Relaxed crystal structures

KSr2Ta3O9 (P-3m1), relaxed in r2SCAN:
{"group": "P-3m1", "cell": {"a": 5.684, "c": 6.952}, "sites": [["K", "1a", 0, 0, 0], ["Sr", "2d", "1/3", "2/3", 0.6706], ["Ta", "1b", 0, 0, 0.5], ["Ta", "2d", "1/3", "2/3", 0.1648], ["O", "3e", 0.5, 0, 0], ["O", "6i", 0.169, 0.831, 0.3383]]}

K5TaO4 (P4/nbm), relaxed in r2SCAN:
{"group": "P4/nbm", "origin": 1, "cell": {"a": 7.456, "c": 9.933}, "sites": [["K", "2a", 0, 0, 0], ["Ta", "2c", 0, 0.5, 0], ["O", "8m", 0.1387, 0.6387, 0.116], ["K", "8m", 0.1746, 0.6746, 0.7089]]}

KSr2Ta3O9 (P4/mmm), relaxed in r2SCAN:
{"group": "P4/mmm", "cell": {"a": 4.021, "c": 12.042}, "sites": [["K", "1a", 0, 0, 0], ["Sr", "2g", 0, 0, 0.3268], ["Ta", "1d", 0.5, 0.5, 0.5], ["Ta", "2h", 0.5, 0.5, 0.1645], ["O", "1c", 0.5, 0.5, 0], ["O", "2h", 0.5, 0.5, 0.334], ["O", "2e", 0, 0.5, 0.5], ["O", "4i", 0, 0.5, 0.1737]]}

KSr2Ta3O9 (P63/mmc), relaxed in r2SCAN:
{"group": "P6_3/mmc", "cell": {"a": 5.798, "c": 13.845}, "sites": [["K", "2b", 0, 0, 0.25], ["Sr", "4f", "1/3", "2/3", 0.1117], ["Ta", "2a", 0, 0, 0], ["Ta", "4f", "1/3", "2/3", 0.8411], ["O", "6h", 0.5033, 0.0066, 0.25], ["O", "12k", 0.8347, 0.6694, 0.0796]]}
